Relaxed structures: amorphous Si64B18H13C5 at 2.414 g/cm³

A learned potential made each cell by melting and quenching, and DFT then relaxed it at 0 K.

A cell of the glass, at a fixed density (B20C6H14Si71), relaxed in r2SCAN+rVV10:
111
Lattice="11.6463 0 0 0 11.6463 0 0 0 11.6463" pbc="T T T"
Si 0.38 6.874 0.145
H 0.652 3.547 0.789
B 8.515 10.771 0.809
Si 9.859 7.509 0.915
Si 9.803 3.879 1.027
Si 7.451 7.181 1.044
Si 10.804 1.703 1.061
Si 1.887 0.443 1.172
Si 7.609 3.025 1.15
Si 2.993 4.493 1.186
Si 2.045 7.94 1.254
Si 4.146 1.002 1.403
H 1.775 10.626 1.402
Si 8.634 0.964 1.552
Si 7.326 9.46 1.705
Si 5.01 9.358 1.803
Si 9.908 9.728 1.773
C 0.589 1.32 2.212
Si 10.424 5.607 2.518
H 0.997 2.264 2.602
Si 4.006 2.974 2.613
Si 2.588 6.223 2.701
Si 6.167 3.76 2.9
Si 6.714 6.086 2.969
H 11.564 7.692 2.981
Si 0.86 8.872 3.016
Si 5.104 11.31 3.037
B 11.258 10.377 3.193
B 0.245 0.317 3.41
Si 5.238 7.814 3.605
H 11.099 3.216 3.727
Si 8.846 1.582 3.837
Si 7.28 10.526 3.832
B 9.754 9.957 3.933
Si 0.702 5.729 3.984
Si 8.757 6.39 3.957
H 11.039 0.91 4.221
B 3.564 7.044 4.244
B 10.202 2.948 4.49
B 10.678 11.279 4.548
B 8.905 11.375 4.642
Si 2.522 8.691 4.716
Si 3.522 10.804 4.699
Si 1.692 0.59 4.786
Si 3.012 2.497 4.773
Si 6.951 2.549 4.813
Si 9.521 8.302 5.04
Si 9.186 4.518 5.225
Si 6.232 9.134 5.348
B 3.832 5.867 5.389
H 10.657 2.403 5.495
Si 2.237 4.578 5.499
H 11.15 11.099 5.642
Si 11.442 7.167 5.737
H 5.886 6.678 5.808
C 7.483 4.022 5.882
C 5.254 5.817 6.068
B 6.011 4.487 6.155
H 5.278 3.584 6.494
Si 8.569 0.066 6.572
Si 6.296 1.002 6.593
Si 4.861 10.678 6.642
Si 1.402 8.484 6.783
Si 8.012 8.711 6.834
Si 3.681 1.405 6.88
Si 10.538 5.385 6.943
Si 1.526 0.493 7.091
Si 0.98 4.528 7.453
Si 8.008 3.615 7.603
Si 9.483 1.846 7.772
Si 4.574 6.195 7.798
B 7.867 10.43 7.905
H 10.899 8.177 8.095
Si 0.926 2.388 8.209
Si 0.79 10.258 8.275
Si 2.577 7.324 8.449
Si 6.303 2.438 8.57
Si 8.001 7.267 8.616
Si 9.072 5.275 8.739
Si 4.752 9.78 8.883
Si 3.897 2.416 9.028
Si 5.828 7.691 9.013
B 1.709 5.467 9.091
B 11.057 7.689 9.182
Si 3.581 4.733 9.253
C 7.415 10.918 9.316
Si 7.951 1.059 9.454
B 0.546 6.579 9.584
Si 10.744 2.262 9.67
B 3.103 8.904 9.68
H 3.249 11.595 9.702
C 1.842 9.827 9.858
B 5.935 10.925 10.032
Si 10.763 10.975 9.963
Si 9.422 8.107 10.25
B 2.183 11.289 10.178
Si 1.848 2.428 10.43
Si 10.391 4.458 10.463
B 0.658 5.227 10.616
Si 0.34 9.037 10.618
Si 8.654 10.303 10.555
Si 5.033 1.057 10.808
H 8.351 1.45 10.843
C 1.46 0.715 11.012
B 11.499 0.898 10.961
Si 6.185 3.082 10.976
H 5.928 10.368 11.119
Si 5.643 6.979 11.214
Si 4.723 4.881 11.264
B 1.437 4.014 11.625
Si 3.87 8.472 11.573

A cell of the glass, at a fixed density (B20C5H14Si70), relaxed in r2SCAN+rVV10:
109
Lattice="11.5781 0 0 0 11.5781 0 0 0 11.5781" pbc="T T T"
Si 2.933 4.103 0.025
Si 0.937 5.274 0.173
Si 10.911 2.079 0.324
B 5.922 8.507 0.409
Si 7.969 11.216 0.44
H 5.354 0.522 0.498
Si 10.12 10.216 0.648
H 7.124 8.927 0.791
Si 4.9 5.064 0.856
Si 2.513 2.026 1.035
Si 1.874 7.245 1.02
Si 4.87 1.941 1.265
Si 9.287 6.03 1.346
B 6.072 3.565 1.462
Si 10.861 4.215 1.504
H 3.39 10.736 1.462
Si 10.148 8.18 1.828
H 1.076 9.999 1.846
Si 9.071 2.255 1.861
Si 10.839 0.36 2.105
Si 3.723 6.533 2.203
Si 5.227 8.378 2.273
B 1.462 8.96 2.301
Si 7.022 0.223 2.49
B 0.394 7.701 2.453
Si 1.222 1.37 2.914
H 4.641 1.534 2.874
C 6.207 3.312 3.066
B 5.88 1.759 3.184
Si 8.219 5.981 3.408
Si 3.12 9.094 3.389
Si 5.217 10.553 3.391
Si 11.551 3.278 3.54
H 5.329 3.827 3.508
Si 2.067 4.496 3.489
Si 8.857 9.091 3.596
Si 9.027 11.418 3.612
Si 0.481 6.255 3.792
Si 6.882 7.85 3.835
B 3.237 11.041 3.786
B 1.291 8.231 3.926
Si 7.518 3.979 4.237
C 2.198 0.521 4.274
Si 2.826 6.811 4.312
H 5.032 5.578 4.644
Si 9.523 2.921 4.845
Si 10.024 6.242 4.927
Si 5.455 1.074 5.029
B 5.586 10.705 5.31
Si 3.241 1.609 5.496
B 4.293 6.289 5.525
Si 9.933 8.443 5.52
Si 0.514 9.201 5.486
Si 8.92 0.784 5.687
Si 2.648 3.891 5.7
Si 1.001 11.459 5.728
B 5.287 4.872 5.828
C 6.646 4.207 5.933
Si 5.689 7.73 5.852
Si 10.183 4.51 6.431
C 3.963 5.01 6.502
B 5.217 9.572 6.475
Si 6.213 2.491 6.616
Si 7.178 10.652 6.633
Si 10.743 0.65 7.121
Si 0.81 4.33 7.078
H 4.868 2.645 7.288
Si 8.637 8.871 7.328
Si 2.62 0.388 7.376
Si 1.512 8.533 7.436
Si 7.376 4.91 7.6
Si 7.062 7.174 7.61
H 5.858 9.717 7.554
Si 3.507 9.823 7.567
C 9.153 4.51 8.006
Si 1.53 6.297 8.134
B 9.332 3.005 8.287
Si 3.67 5.395 8.289
Si 7.58 2.024 8.394
Si 9.784 10.562 8.493
B 10.735 2.072 8.571
B 0.525 3.143 8.676
H 9.614 6.72 8.815
Si 7.58 11.41 8.808
Si 2.129 1.931 9.012
Si 5.292 6.892 9.067
B 9.595 5.558 9.184
Si 6.21 3.597 9.41
Si 3.842 3.448 9.529
Si 4.22 8.838 9.515
Si 0.468 9.064 9.464
Si 11.575 5.301 9.624
H 0.545 3.663 9.846
H 11.016 8.051 9.846
B 10.371 1.327 10.034
H 4.768 0.708 10.101
B 6.662 10.825 10.447
H 7.99 8.69 10.504
Si 11.296 11.104 10.451
Si 2.326 8.624 10.815
B 5.409 9.73 10.83
Si 1.838 0.616 10.888
Si 8.335 5.572 10.887
B 5.157 11.504 10.921
Si 8.65 1.656 11.073
B 7.15 9.338 11.065
Si 6.165 6.606 11.19
Si 7.336 3.551 11.479
Si 3.365 10.577 11.551

A cell of the glass, at a fixed density (B19C5H15Si69), relaxed in r2SCAN+rVV10:
108
Lattice="11.5129 0 0 0 11.5129 0 0 0 11.5129" pbc="T T T"
Si 11.449 1.61 0.166
Si 6.505 8.602 0.196
B 2.192 7.907 0.446
Si 8.77 8.985 0.507
Si 7.33 3.341 0.552
Si 11.226 3.805 0.573
B 3.65 6.934 0.586
Si 5.323 5.696 0.714
Si 4.069 10.783 0.875
B 3.954 2.911 0.978
Si 7.784 1.074 1.071
B 0.12 10.209 1.086
B 5.489 3.759 1.216
Si 1.206 5.367 1.459
H 10.725 9.534 1.559
Si 9.195 3.801 1.822
Si 10.38 5.896 1.86
Si 1.296 8.81 2.034
Si 6.071 11.298 1.967
Si 0.084 0.393 2.274
Si 2.551 3.326 2.385
Si 9.538 1.509 2.486
Si 6.412 9.051 2.518
B 4.662 3.146 2.602
Si 3.869 6.405 2.616
B 5.402 4.784 2.681
Si 3.095 10.026 2.846
Si 8.619 8.729 2.879
B 2.304 5.253 3.166
Si 8.635 6.426 3.277
Si 5.244 1.419 3.463
B 3.883 4.421 3.562
Si 1.417 1.754 3.676
B 9.405 3.184 3.726
Si 4.531 8.354 3.67
Si 7.022 4.845 3.904
H 10.513 3.584 4.022
H 8.094 0.855 4.106
Si 3.283 0.378 4.207
Si 0.602 7.97 4.178
B 9.204 9.796 4.428
B 8.979 1.679 4.516
Si 10.753 10.994 4.481
H 4.006 4.375 4.762
B 8.115 3.316 4.914
Si 1.418 5.902 4.872
H 8.219 10.319 4.874
Si 6.853 1.775 5.05
C 10.12 0.957 5.433
Si 10.098 8.318 5.372
Si 9.114 6.266 5.535
Si 1.103 9.825 5.528
Si 11.471 2.181 5.693
Si 6.539 6.017 5.872
Si 4.841 7.657 5.855
Si 11.08 5.232 6.182
Si 2.972 11.067 6.336
Si 3.36 2.977 6.591
Si 2.805 6.637 6.64
H 5.26 8.815 6.688
C 10.713 3.527 6.817
B 6.865 1.141 6.868
Si 1.741 1.415 6.931
Si 8.787 3.326 6.882
H 8.768 10.566 6.86
H 6.436 0.028 7.066
Si 9.479 0.316 7.097
Si 0.033 8.901 7.401
H 7.291 9.294 7.547
C 8.259 1.613 7.574
Si 5.347 2.419 7.585
B 8.307 6.109 7.584
Si 6.151 4.637 7.709
Si 10.311 6.817 7.729
Si 3.205 4.799 8.019
H 7.634 7.016 8.018
C 8.004 4.607 8.089
B 11.242 3.196 8.307
Si 4.067 10.787 8.419
Si 1.909 7.852 8.467
C 7.559 9.38 8.6
Si 11.049 10.763 8.62
H 10.98 2.056 8.677
Si 1.715 3.08 8.667
H 8.577 9.017 8.748
H 7.481 10.42 8.916
Si 4.113 8.531 8.982
Si 5.305 6.387 9.151
H 6.881 8.775 9.202
Si 1.818 10.958 9.309
Si 7.853 1.631 9.372
Si 5.375 1.069 9.504
Si 8.257 3.922 9.884
Si 10.586 4.305 9.896
Si 10.93 6.634 9.944
Si 1.865 1.49 10.352
H 5.209 3.57 10.359
Si 3.511 5.412 10.448
B 1.202 7.418 10.379
Si 9.355 0.773 10.924
Si 7.031 6.419 10.928
Si 10.333 10.232 10.863
Si 1.317 9.451 11.042
B 4.54 3.983 11.283
Si 4.222 8.785 11.273
Si 3.89 1.31 11.376
B 2.073 6.297 11.436
Si 9.283 6.8 11.504

A cell of the glass, at a fixed density (B20C6H14Si71), relaxed in r2SCAN+rVV10:
111
Lattice="11.6463 0 0 0 11.6463 0 0 0 11.6463" pbc="T T T"
C 5.623 9.736 0.232
B 4.045 9.559 0.278
Si 8.069 2.41 0.393
H 1.56 9.617 0.394
Si 10.193 11.434 0.399
Si 11.498 3.794 0.467
Si 3.971 4.502 0.467
Si 5.816 5.969 0.499
Si 1.547 7.126 0.488
Si 9.321 7.224 0.582
H 5.739 1.793 0.727
C 6.652 1.188 0.883
B 0.814 8.933 1.046
H 3.576 8.923 1.185
Si 10.156 1.957 1.337
Si 7.559 4.484 1.3
Si 1.76 4.932 1.366
Si 9.861 5.174 1.457
H 0.484 0.174 1.847
Si 6.072 8.874 1.817
C 5.514 7.107 1.889
Si 3.125 0.336 2.022
Si 8.308 8.381 2.259
B 6.763 0.84 2.413
B 0.328 9.714 2.45
Si 9.637 10.248 2.385
B 1.291 11.312 2.587
H 5.692 0.158 2.783
Si 4.061 4.683 2.888
H 6.232 1.775 3.218
B 4.931 6.555 3.17
B 4.617 11.069 3.169
C 5.327 9.64 3.35
Si 3 2.395 3.376
B 2.134 4.403 3.35
Si 8.301 0.171 3.562
Si 10.193 1.654 3.608
Si 7.125 4.103 3.558
Si 10.704 5.29 3.666
B 10.979 9.412 3.755
B 0.907 10.352 3.913
Si 4.246 8.3 4.084
Si 5.256 2.791 4.237
B 0.684 4.26 4.318
Si 9.209 3.607 4.413
Si 11.149 7.481 4.408
Si 6.421 6.052 4.527
Si 7.952 7.718 4.465
Si 0.604 0.681 4.601
H 0.475 3.134 4.697
H 10.485 10.018 4.679
Si 6.548 9.527 4.84
Si 2.173 9.115 4.858
Si 3.926 0.152 4.95
B 2.404 1.489 5.062
Si 2.089 5.65 5.139
B 1.259 7.437 5.359
B 7.562 11.204 5.353
H 2.368 2.199 6.034
Si 5.933 0.468 6.064
Si 9.556 7.231 6.065
B 5.834 5.473 6.316
Si 10.699 0.984 6.513
Si 3.876 5.05 6.51
Si 4.692 2.882 6.639
Si 3.467 10.103 6.558
Si 9.064 3.083 6.651
Si 0.559 4.451 6.709
Si 5.117 8.444 6.667
Si 9.074 11.035 6.696
Si 9.992 5.147 7.175
Si 6.788 3.633 7.293
Si 0.841 7.945 7.281
B 5.081 6.538 7.529
Si 10.116 9.027 7.518
B 6.609 5.662 7.85
H 7.616 6.307 7.855
Si 1.163 2.769 8.201
Si 0.564 0.411 8.26
Si 6.293 0.163 8.37
Si 1.202 5.925 8.418
Si 6.323 9.442 8.412
Si 2.766 11.207 8.457
Si 3.426 2.353 8.625
Si 8.534 0.683 8.675
Si 3.493 6.04 8.884
Si 1.955 9.111 8.955
B 6.377 4.354 9.124
Si 8.467 8.87 9.175
B 5.652 5.951 9.256
Si 9.529 5.17 9.489
Si 11.46 9.847 9.463
B 3.799 0.726 9.757
Si 4.466 4.074 9.818
C 5.407 0.643 9.929
Si 9.145 2.734 9.863
H 7.175 4.232 9.998
H 5.775 1.668 10.126
Si 11.474 2.512 10.122
Si 8.086 6.884 10.312
Si 11.584 6.082 10.37
Si 3.119 7.807 10.446
Si 5.451 8.539 10.434
C 6.192 6.794 10.499
Si 8.532 10.855 10.499
Si 0.475 0.315 10.745
Si 11.111 8.328 11.282
H 3.323 10.286 11.311
Si 6.37 11.377 11.315
Si 2.661 0.978 11.408
H 2.358 2.438 11.623

A cell of the glass, at a fixed density (B20C5H14Si70), relaxed in r2SCAN+rVV10:
109
Lattice="11.5781 0 0 0 11.5781 0 0 0 11.5781" pbc="T T T"
Si 1.804 10.06 0.016
B 8.063 5.514 0.103
C 8.755 10.288 0.259
C 7.334 1.071 0.443
H 9.849 3.569 0.518
B 9.941 9.336 0.483
Si 4.353 3.01 0.594
Si 2.149 7.804 0.645
H 10.584 6.868 0.895
Si 2.534 0.482 0.975
Si 10.56 1.069 1.016
H 6.148 4.582 0.982
B 6.666 5.666 0.985
B 6.04 7.267 0.988
H 4.491 9.554 1.024
B 8.393 0.012 1.104
H 6.801 8.309 1.179
B 5.067 10.581 1.197
Si 6.359 2.174 1.617
Si 1.288 4.023 1.697
B 4.366 0.415 1.887
Si 8.673 5.164 2.121
Si 0.886 1.676 2.234
Si 10.096 8.669 2.346
B 5.753 6.417 2.366
Si 3.488 4.018 2.479
B 6.532 7.959 2.501
Si 10.999 5.115 2.552
B 5.682 11.218 2.648
Si 9.073 0.41 2.93
C 5.313 1.086 2.897
Si 2.06 7.862 2.96
Si 8.355 7.262 3.069
Si 7.724 3.353 3.229
B 4.68 5.481 3.187
Si 1.186 11.126 3.434
Si 11.494 7.187 3.459
Si 6.259 9.598 3.57
B 2.441 9.666 3.671
Si 10.557 10.439 3.724
B 8.81 1.907 4.198
Si 3.273 6.327 4.248
Si 6.125 4.724 4.318
Si 2.818 2.853 4.372
Si 4.801 1.672 4.599
Si 4.167 9.706 4.623
Si 11.116 4.397 4.719
Si 10.725 2.157 4.812
H 1.811 9.613 4.752
Si 1.265 1.224 4.955
Si 1.852 4.78 5.302
Si 8.718 7.678 5.302
Si 7.746 9.796 5.466
B 9.028 1.56 5.923
Si 7.28 6.008 5.876
Si 11.201 7.493 5.899
Si 3.859 7.806 5.892
Si 10.245 9.748 5.936
Si 5.813 3.175 5.969
Si 4.256 11.529 5.992
Si 9.264 4.826 6.059
Si 1.755 8.159 6.798
Si 8.855 11.401 6.85
Si 7.994 3.031 6.903
Si 2.254 0.591 6.987
Si 10.43 2.207 7.378
Si 2.292 4.766 7.568
Si 6.82 9.584 7.588
H 6.647 1.216 7.657
Si 4.256 3.505 7.669
Si 10.482 5.971 7.656
Si 5.29 7.908 7.677
Si 5.77 11.573 7.687
H 0.286 1.082 7.834
Si 1.493 10.181 7.781
Si 6.657 6.161 8.088
Si 0.148 4.04 8.162
Si 3.251 1.753 8.741
Si 2.007 6.816 8.689
B 11.412 10.017 8.809
B 11.153 1.078 8.904
H 9.105 8.766 8.957
H 11.087 8.888 9.059
B 8.13 9.444 9.078
Si 7.78 3.574 9.207
Si 5.588 4.459 9.216
Si 8.711 5.86 9.15
Si 8.95 11.446 9.276
Si 3.889 7.963 9.462
C 10.785 11.23 9.491
Si 4.609 0.121 9.632
Si 2.979 10.047 9.6
Si 11.49 2.695 10.075
H 7.472 9.006 10.137
Si 8.406 1.823 10.628
B 7.789 10.203 10.606
Si 0.686 6.672 10.657
Si 2.391 2.134 10.826
H 8.268 7.481 10.838
Si 4.075 4.934 10.937
C 8.883 6.578 10.851
Si 1.654 4.509 11.018
H 10.269 8.439 11.13
H 8.154 4.352 11.343
B 10.32 7.066 11.309
Si 11.175 10.796 11.316
Si 6.221 11.318 11.281
B 10.095 2.596 11.443
Si 4.333 7.157 11.565

A cell of the glass, at a fixed density (B20C6H14Si70), relaxed in r2SCAN+rVV10:
110
Lattice="11.5986 0 0 0 11.5986 0 0 0 11.5986" pbc="T T T"
H 7.099 4.304 0.001
H 5.042 4.4 0.034
Si 1.075 3.765 0.376
Si 2.333 1.51 0.563
H 4.845 8.883 0.668
Si 2.433 5.709 0.779
Si 1.727 9.527 0.8
Si 9.425 5.499 1.038
Si 0.609 11.586 0.957
Si 0.808 7.447 1.339
H 10.223 9.997 1.404
Si 6.387 2.61 1.484
B 6.67 7.426 1.583
B 5.563 8.725 1.642
Si 6.581 10.459 1.589
B 8.362 2.302 1.685
Si 5.015 0.727 1.831
B 9.373 3.733 1.825
Si 11.258 3.334 2.213
B 3.145 1.888 2.33
H 3.68 2.955 2.497
Si 3.941 5.749 2.511
B 5.255 7.311 2.59
Si 8.831 7.277 2.591
Si 9.487 9.568 2.618
Si 11.279 1.029 2.832
C 7.99 10.713 2.818
Si 2.853 9.404 2.934
Si 8.829 0.842 2.991
Si 5.442 4.073 3.091
B 6.814 6.714 3.175
B 4.764 8.872 3.191
Si 8.221 3.976 3.327
C 6.916 5.228 3.619
Si 1.199 7.858 3.616
Si 1.789 1.38 3.794
Si 0.154 4.803 3.987
Si 2.238 5.89 4.1
Si 5.091 0.556 4.171
B 7.345 10.184 4.191
B 5.536 7.695 4.291
B 10.544 9.546 4.333
Si 10.27 6.597 4.521
B 5.774 9.444 4.487
H 11.231 10.547 4.513
Si 2.954 11.139 4.454
Si 7.443 8.221 4.684
C 11.332 8.18 4.715
C 8.407 1.354 4.776
H 4.582 1.994 4.76
B 7.73 2.72 4.774
B 5.202 3.141 4.868
Si 7.104 0.202 5.411
Si 6.814 5.078 5.505
H 5.303 9.757 5.554
Si 8.949 9.882 5.551
C 6.594 3.226 5.696
Si 9.962 1.645 5.791
Si 1.748 2.341 5.91
Si 11.375 3.533 5.908
Si 5.15 6.665 5.956
Si 3.654 3.654 6.073
Si 3.065 5.85 6.216
Si 0.515 8.651 6.359
Si 8.768 5.949 6.457
Si 2.331 10.184 6.465
H 6.544 2.83 6.713
Si 8.014 8.086 7.128
C 6.669 0.274 7.203
Si 9.9 11.295 7.188
Si 1.368 6.767 7.433
Si 1.675 0.638 7.513
B 11.128 9.807 7.629
B 5.297 11.589 7.567
Si 4.293 9.82 7.747
Si 11.542 4.925 7.903
Si 5.761 7.91 7.877
Si 9.537 2.42 7.972
Si 4.267 3.355 8.227
Si 8.015 0.652 8.41
Si 3.79 1.129 8.379
Si 8.521 4.548 8.507
H 0.274 10.056 8.539
Si 9.778 8.745 8.562
Si 11.562 1.471 8.993
Si 6.24 4.098 9.206
Si 10.814 6.737 9.235
Si 1.021 3.531 9.516
B 2.964 3.922 9.617
Si 1.639 7.543 9.629
Si 5.406 6.286 9.668
H 1.427 10.209 9.915
Si 3.892 9.941 10.044
Si 3.136 5.842 10.165
Si 6.017 9.034 10.234
B 7.534 0.896 10.305
Si 8.851 6.022 10.405
B 2.06 9.312 10.429
H 3.405 3.38 10.604
Si 9.549 9.797 10.614
Si 3.927 0.64 10.67
Si 5.906 1.853 10.722
H 9.418 3.055 10.681
Si 10.698 0.265 10.838
Si 7.439 10.654 11.001
Si 6.92 7.12 11.236
B 6.032 3.799 11.317
Si 8.967 1.804 11.387
Si 11.471 5.924 11.422
H 10.083 8.71 11.485
